Relaxed surfaces of NiRh3 (P63/mmc)

Miller indices refer to the conventional cell with roughly a = 5.3 Å, c = 4.3 Å. A slab's termination, or an adsorbate's site, needn't be the most stable one. Unless it was free, the lattice is the bulk crystal's, which may come from another functional.

A (10-10) slab (4 Ni and 12 Rh atoms, net moment 9.9 μB), relaxed in RPBE:
16
Lattice="4.3575 0 0 0 5.4038 0 0 0 22.1797" pbc="T T F"
Rh 1.089 0 7.307
Ni 1.089 2.702 7.374
Rh 3.268 1.39 7.926
Rh 3.268 4.014 7.926
Rh 1.089 1.364 9.59
Rh 1.089 4.04 9.59
Rh 3.268 0 10.312
Ni 3.268 2.702 10.289
Ni 1.089 0 11.891
Rh 1.089 2.702 11.868
Rh 3.268 1.338 12.59
Rh 3.268 4.066 12.59
Rh 1.089 1.312 14.254
Rh 1.089 4.092 14.254
Ni 3.268 0 14.806
Rh 3.268 2.702 14.873

A (10-10) slab with N added as an adsorbate (1 N, 8 Ni and 24 Rh atoms, net moment 17.5 μB), relaxed in RPBE with the first 16 atoms held:
33
Lattice="4.3575 5.4038 0 -4.3575 5.4038 0 0 0 22.1797" pbc="T T F"
Ni 1.089 2.702 6.124
Rh -3.268 5.404 6.057
Rh 1.089 5.404 6.057
Ni 1.089 8.106 6.124
Rh -1.089 1.39 6.676
Rh -1.089 4.014 6.676
Rh -1.089 6.794 6.676
Rh -1.089 9.418 6.676
Rh 1.089 1.364 8.34
Rh 1.089 4.04 8.34
Rh 1.089 6.768 8.34
Rh 1.089 9.444 8.34
Ni -1.089 2.702 9.039
Ni -1.089 8.106 9.039
Rh -1.089 5.404 9.062
Rh 3.268 5.404 9.062
Rh 1.09 2.695 10.632
Ni 1.09 5.401 10.624
Rh 1.085 8.117 10.609
Ni -3.261 5.41 10.655
Rh -1.083 4.055 11.329
Rh 3.269 4.081 11.34
Rh -1.09 6.74 11.332
Rh 3.259 6.751 11.316
Rh -3.252 4.055 12.973
Rh 1.103 4.12 12.963
Rh 1.054 6.718 12.962
Rh -3.273 6.73 13.169
Ni -1.096 5.414 13.544
Ni 3.237 5.317 13.647
Rh -1.088 8.096 13.611
Rh -1.123 2.787 13.729
N -0.294 1.277 14.462

A (10-10) slab with N added as an adsorbate (1 N, 8 Ni and 24 Rh atoms, net moment 18 μB), relaxed in RPBE with the first 16 atoms held:
33
Lattice="4.3575 5.4038 0 -4.3575 5.4038 0 0 0 22.1797" pbc="T T F"
Ni 1.089 2.702 6.124
Rh -3.268 5.404 6.057
Rh 1.089 5.404 6.057
Ni 1.089 8.106 6.124
Rh -1.089 1.39 6.676
Rh -1.089 4.014 6.676
Rh -1.089 6.794 6.676
Rh -1.089 9.418 6.676
Rh 1.089 1.364 8.34
Rh 1.089 4.04 8.34
Rh 1.089 6.768 8.34
Rh 1.089 9.444 8.34
Ni -1.089 2.702 9.039
Ni -1.089 8.106 9.039
Rh -1.089 5.404 9.062
Rh 3.268 5.404 9.062
Rh 1.088 2.702 10.604
Ni -3.266 5.397 10.634
Ni 1.091 5.411 10.634
Rh 1.089 8.106 10.612
Rh -1.081 4.065 11.347
Rh 3.265 4.067 11.32
Rh -1.093 6.74 11.32
Rh 3.277 6.743 11.347
Rh -3.282 4.117 12.974
Rh 1.075 6.691 12.974
Rh 1.059 1.341 13.105
Rh 1.059 4.063 13.105
Ni -1.089 5.376 13.555
Ni 3.269 5.432 13.555
Rh -1.224 2.702 13.652
Rh -1.045 8.106 13.667
N 1.538 2.702 14.389

A (10-10) slab with N added as an adsorbate (1 N, 8 Ni and 24 Rh atoms, net moment 17.8 μB), relaxed in RPBE with the first 16 atoms held:
33
Lattice="4.3575 5.4038 0 -4.3575 5.4038 0 0 0 22.1797" pbc="T T F"
Ni 1.089 2.702 6.124
Rh -3.268 5.404 6.057
Rh 1.089 5.404 6.057
Ni 1.089 8.106 6.124
Rh -1.089 1.39 6.676
Rh -1.089 4.014 6.676
Rh -1.089 6.794 6.676
Rh -1.089 9.418 6.676
Rh 1.089 1.364 8.34
Rh 1.089 4.04 8.34
Rh 1.089 6.768 8.34
Rh 1.089 9.444 8.34
Ni -1.089 2.702 9.039
Ni -1.089 8.106 9.039
Rh -1.089 5.404 9.062
Rh 3.268 5.404 9.062
Rh 1.089 2.702 10.584
Ni -3.268 5.385 10.622
Ni 1.089 5.422 10.622
Rh 1.089 8.106 10.62
Rh -1.084 4.066 11.342
Rh 3.263 4.066 11.342
Rh -1.095 6.742 11.342
Rh 3.273 6.742 11.342
Rh -3.268 4.054 13.01
Rh 1.089 4.11 13.014
Rh -3.268 6.698 13.014
Rh 1.089 6.753 13.01
Ni -1.089 5.404 13.558
Ni 3.268 5.404 13.558
Rh -1.059 2.702 13.707
Rh -1.12 8.106 13.707
N 1.089 2.702 14.313

A (10-10) slab with O added as an adsorbate (8 Ni, 1 O and 24 Rh atoms, net moment 18.1 μB), relaxed in RPBE with the first 16 atoms held:
33
Lattice="4.3575 5.4038 0 -4.3575 5.4038 0 0 0 22.1797" pbc="T T F"
Ni 1.089 2.702 6.124
Rh -3.268 5.404 6.057
Rh 1.089 5.404 6.057
Ni 1.089 8.106 6.124
Rh -1.089 1.39 6.676
Rh -1.089 4.014 6.676
Rh -1.089 6.794 6.676
Rh -1.089 9.418 6.676
Rh 1.089 1.364 8.34
Rh 1.089 4.04 8.34
Rh 1.089 6.768 8.34
Rh 1.089 9.444 8.34
Ni -1.089 2.702 9.039
Ni -1.089 8.106 9.039
Rh -1.089 5.404 9.062
Rh 3.268 5.404 9.062
Rh 1.094 2.704 10.626
Ni -3.266 5.406 10.624
Ni 1.097 5.404 10.649
Rh 1.085 8.099 10.608
Rh -1.075 1.351 11.328
Rh -1.094 4.053 11.313
Rh 3.249 4.075 11.349
Rh -1.081 6.728 11.347
Rh -3.297 4.099 12.958
Rh -3.246 6.697 12.972
Rh 1.123 6.771 12.985
Rh 1.109 4.097 13.091
Ni 3.273 5.431 13.551
Ni -1.107 5.474 13.642
Rh -1.082 8.112 13.611
Rh -1.107 2.65 13.7
O -0.231 4.166 14.608

A (10-10) slab with O added as an adsorbate (8 Ni, 1 O and 24 Rh atoms, net moment 17.9 μB), relaxed in RPBE with the first 16 atoms held:
33
Lattice="4.3575 5.4038 0 -4.3575 5.4038 0 0 0 22.1797" pbc="T T F"
Ni 1.089 2.702 6.124
Rh -3.268 5.404 6.057
Rh 1.089 5.404 6.057
Ni 1.089 8.106 6.124
Rh -1.089 1.39 6.676
Rh -1.089 4.014 6.676
Rh -1.089 6.794 6.676
Rh -1.089 9.418 6.676
Rh 1.089 1.364 8.34
Rh 1.089 4.04 8.34
Rh 1.089 6.768 8.34
Rh 1.089 9.444 8.34
Ni -1.089 2.702 9.039
Ni -1.089 8.106 9.039
Rh -1.089 5.404 9.062
Rh 3.268 5.404 9.062
Rh 1.086 2.702 10.607
Ni -3.269 5.407 10.642
Ni 1.089 5.4 10.642
Rh 1.092 8.106 10.611
Rh -1.081 4.067 11.344
Rh 3.263 4.065 11.318
Rh -1.094 6.742 11.318
Rh 3.276 6.74 11.344
Rh -3.279 4.128 12.965
Rh 1.079 6.679 12.965
Rh 1.075 1.335 13.093
Rh 1.075 4.068 13.093
Rh -1.223 2.702 13.63
Ni -1.08 5.375 13.557
Ni 3.278 5.433 13.557
Rh -0.993 8.106 13.655
O 1.564 2.702 14.489
